Relaxed structures: Cmcm ZrTe5(010) on Fm-3m Ac(111)

1 cell of ZrTe5(010) on 4 of Ac(111), with [100] along [10-1]; the film is strained by +1.3% and −0.4% in the plane and −0.4% along its normal. The learned potential PET-MAD placed the film on the substrate, for up to three pairs of terminations. DFT then relaxed up to 6 Å on each side of the interface, with the rest of the substrate held and the rest of the film rigid, and the same atoms of each slab alone.

The interface (16 Ac, 20 Te and 4 Zr atoms), relaxed in r2SCAN+rVV10:
40
Lattice="4.0002 0 0 0 13.8572 0 0 0 38.4" pbc="T T F"
Ac 3.968 0.014 7.592
Ac 1.968 3.478 7.592
Ac 3.968 6.943 7.592
Ac 1.968 10.407 7.592
Ac 1.985 1.153 10.685
Ac 3.985 4.617 10.685
Ac 1.985 8.082 10.685
Ac 3.985 11.546 10.685
Ac 2.034 10.167 13.872
Ac 2.012 6.078 13.995
Ac 0.004 2.963 14.054
Ac 0.035 13.18 14.176
Ac 0.017 8.247 16.46
Ac 2.015 1.302 16.978
Ac 0.022 4.209 18.015
Ac 0.011 12.159 18.082
Te 2.024 6.605 18.632
Te 2.005 9.771 18.704
Te 0.017 1.266 19.722
Zr 0.014 8.18 20.38
Te 2.008 3.826 20.685
Te 2.019 12.568 20.721
Te 0.286 5.801 22.04
Zr 2.018 1.277 22.097
Te 3.755 10.563 22.054
Te 2.017 8.179 22.567
Te 0.014 2.657 23.787
Te 0.022 13.763 23.796
Te 0.018 6.834 25.878
Te 0.022 9.585 25.881
Te 2.014 1.296 27.248
Zr 2.022 8.208 27.58
Te 0.016 3.847 27.917
Te 0.017 12.564 27.914
Te 2.014 5.616 29.09
Te 2.013 10.796 29.091
Zr 0.013 1.279 29.464
Te 0.018 8.226 29.802
Te 2.011 2.651 31.169
Te 2.015 13.753 31.164

The strained slab of Cmcm ZrTe5(010) alone (20 Te and 4 Zr atoms), relaxed in r2SCAN+rVV10:
24
Lattice="4.0002 0 0 0 13.8572 0 0 0 25.92" pbc="T T F"
Te 2.072 6.906 6.614
Te 2.072 9.65 6.613
Te 0.075 1.347 7.994
Zr 0.072 8.278 8.314
Te 2.073 3.918 8.684
Te 2.075 12.639 8.685
Te 0.072 5.708 9.852
Te 0.073 10.849 9.852
Zr 2.076 1.35 10.218
Te 2.073 8.275 10.532
Te 0.073 2.728 11.911
Te 0.081 13.834 11.919
Te 0.077 6.905 14.002
Te 0.08 9.656 14.004
Te 2.073 1.367 15.372
Zr 2.08 8.279 15.703
Te 0.074 3.918 16.041
Te 0.075 12.635 16.037
Te 2.073 5.687 17.214
Te 2.071 10.867 17.215
Zr 0.071 1.35 17.588
Te 0.076 8.297 17.926
Te 2.07 2.722 19.292
Te 2.073 13.824 19.288
